Relaxed crystal structures

Cs2NaInF6 (Fm-3m), relaxed in HSE06:
{"group": "Fm-3m", "cell": {"a": 8.975}, "sites": [["Cs", "8c", 0.25, 0.25, 0.25], ["Na", "4b", 0.5, 0.5, 0.5], ["In", "4a", 0, 0, 0], ["F", "24e", 0.2331, 0, 0]]}

Cs2AgInF6 (Fm-3m), relaxed in HSE06:
{"group": "Fm-3m", "cell": {"a": 9.158}, "sites": [["Cs", "8c", 0.25, 0.25, 0.25], ["Ag", "4b", 0.5, 0.5, 0.5], ["In", "4a", 0, 0, 0], ["F", "24e", 0.2277, 0, 0]]}

Lu2InF7 (Cmmm), relaxed in HSE06:
{"group": "Cmmm", "cell": {"a": 6.921, "b": 11.27, "c": 4.293}, "sites": [["In", "2c", 0.5, 0, 0.5], ["Lu", "4i", 0, 0.1918, 0], ["F", "2a", 0, 0, 0], ["F", "4j", 0, 0.2007, 0.5], ["F", "8p", 0.3114, 0.1471, 0]]}

Lu2InF7 (Cmm2), relaxed in HSE06:
{"group": "Cmm2", "cell": {"a": 6.932, "b": 11.399, "c": 4.304}, "sites": [["Lu", "4e", 0, 0.3101, 0], ["In", "2a", 0, 0, 0.3459], ["F", "2b", 0, 0.5, 0.0091], ["F", "4e", 0, 0.3043, 0.5014], ["F", "8f", 0.1878, 0.149, 0.0113]]}

PbCdInF7 (Cm), relaxed in HSE06:
{"group": "Cm", "cell": {"a": 11.13, "b": 6.989, "c": 4.197, "beta": 98.95}, "sites": [["Pb", "2a", 0, 0, 0], ["Cd", "2a", 0.2768, 0, 0.6879], ["In", "2a", 0.652, 0, 0.6809], ["F", "2a", 0.2179, 0, 0.1655], ["F", "2a", 0.4656, 0, 0.6237], ["F", "2a", 0.6531, 0, 0.1827], ["F", "4b", 0.0894, 0.1921, 0.6405], ["F", "4b", 0.3107, 0.3203, 0.7559]]}

PbHgInF7 (Cm), relaxed in HSE06:
{"group": "Cm", "cell": {"a": 11.871, "b": 6.955, "c": 4.146, "beta": 110.73}, "sites": [["Pb", "2a", 0, 0, 0], ["Hg", "2a", 0.2902, 0, 0.7518], ["In", "2a", 0.6372, 0, 0.6546], ["F", "2a", 0.209, 0, 0.1623], ["F", "2a", 0.4547, 0, 0.5996], ["F", "2a", 0.6525, 0, 0.1722], ["F", "4b", 0.0712, 0.2027, 0.5086], ["F", "4b", 0.2981, 0.3201, 0.8309]]}

HgF2 (Fm-3m), relaxed in HSE06:
{"group": "Fm-3m", "cell": {"a": 5.565}, "sites": [["Hg", "4a", 0, 0, 0], ["F", "8c", 0.25, 0.25, 0.25]]}

Hg2InF5 (C2/m), relaxed in HSE06:
{"group": "C2/m", "cell": {"a": 10.717, "b": 4.209, "c": 6.918, "beta": 110.35}, "sites": [["In", "2a", 0, 0, 0], ["F", "2b", 0, 0.5, 0], ["F", "4i", 0.8727, 0, 0.1609], ["F", "4i", 0.1634, 0, 0.2812], ["Hg", "4i", 0.3778, 0, 0.3878]]}

PbInHfF7 (Cm), relaxed in HSE06:
{"group": "Cm", "cell": {"a": 13.261, "b": 7.38, "c": 4.089, "beta": 119.99}, "sites": [["In", "2a", 0, 0, 0], ["Pb", "2a", 0.3254, 0, 1.0307], ["Hf", "2a", 0.637, 0, 0.7593], ["F", "2a", 0.2093, 0, 0.3213], ["F", "2a", 0.4781, 0, 0.747], ["F", "2a", 0.6804, 0, 0.32], ["F", "4b", 0.0499, 0.2799, 0.4471], ["F", "4b", 0.2698, 0.3167, 0.975]]}

BaHgInF7 (P1), relaxed in HSE06:
{"group": "P1", "cell": {"a": 6.404, "b": 6.372, "c": 4.122, "alpha": 91.61, "beta": 93.05, "gamma": 114.5}, "sites": [["Ba", "1a", 0.505, 0.505, 0.49], ["Hg", "1a", 0.8072, 0.1601, -0.0021], ["In", "1a", 0.1585, 0.7909, -0.0578], ["F", "1a", -0.0607, -0.0756, 0.6965], ["F", "1a", 0.7239, 0.2336, 0.4867], ["F", "1a", 0.2202, 0.7552, 0.4483], ["F", "1a", 0.1573, 0.448, 0.9262], ["F", "1a", 0.8126, 0.5671, 1.0301], ["F", "1a", 0.3594, 0.1439, 0.014], ["F", "1a", 0.5142, 0.8037, -0.0089]]}

PbZnInF7 (P1), relaxed in HSE06:
{"group": "P1", "cell": {"a": 6.19, "b": 6.542, "c": 4.099, "alpha": 85.68, "beta": 106.4, "gamma": 115.76}, "sites": [["Pb", "1a", 0.505, 0.495, 0.49], ["Zn", "1a", 0.9417, 0.2158, -0.2268], ["In", "1a", 0.2309, 0.8768, 0.7848], ["F", "1a", 0.8823, 0.8962, 0.6569], ["F", "1a", 0.5755, 0.1196, 0.689], ["F", "1a", 0.1882, 0.816, 0.2731], ["F", "1a", 0.0392, 0.2754, 1.293], ["F", "1a", 0.9479, 0.5257, -0.2983], ["F", "1a", 0.3055, 0.2268, -0.0743], ["F", "1a", 0.4494, 0.6928, 0.9333]]}
